Relaxed structures from a DFT study of a free-standing 1.79 nm thick (100) film of NiSi2 (Fm-3m); 13 atomic layers, both faces Si-terminated

They can include metastable forms, forms that only their symmetry keeps from distorting, and reference structures, such as a clean host or a free molecule. Many lattices were held, and may come from another functional.

A film (6 Ni and 14 Si atoms), relaxed in PBEsol:
20
Lattice="3.8064 0 0 0 3.8064 0 0 0 31.1" pbc="T T F"
Si 1.903 0 7.456
Si 0 1.903 7.456
Ni 1.903 1.903 8.951
Si 1.903 0 10.215
Si 0 1.903 10.215
Ni 0 0 11.566
Si 1.903 0 12.879
Si 0 1.903 12.879
Ni 1.903 1.903 14.219
Si 1.903 0 15.55
Si 0 1.903 15.55
Ni 0 0 16.881
Si 1.903 0 18.221
Si 0 1.903 18.221
Ni 1.903 1.903 19.534
Si 1.903 0 20.885
Si 0 1.903 20.885
Ni 0 0 22.149
Si 1.903 0 23.644
Si 0 1.903 23.644

A film (6 Ni and 14 Si atoms), relaxed in r2SCAN:
20
Lattice="3.8064 0 0 0 3.8064 0 0 0 31.1" pbc="T T F"
Si 1.903 0 7.456
Si 0 1.903 7.456
Ni 1.903 1.903 8.961
Si 1.903 0 10.21
Si 0 1.903 10.21
Ni 0 0 11.57
Si 1.903 0 12.875
Si 0 1.903 12.875
Ni 1.903 1.903 14.22
Si 1.903 0 15.55
Si 0 1.903 15.55
Ni 0 0 16.88
Si 1.903 0 18.225
Si 0 1.903 18.225
Ni 1.903 1.903 19.53
Si 1.903 0 20.89
Si 0 1.903 20.89
Ni 0 0 22.139
Si 1.903 0 23.644
Si 0 1.903 23.644
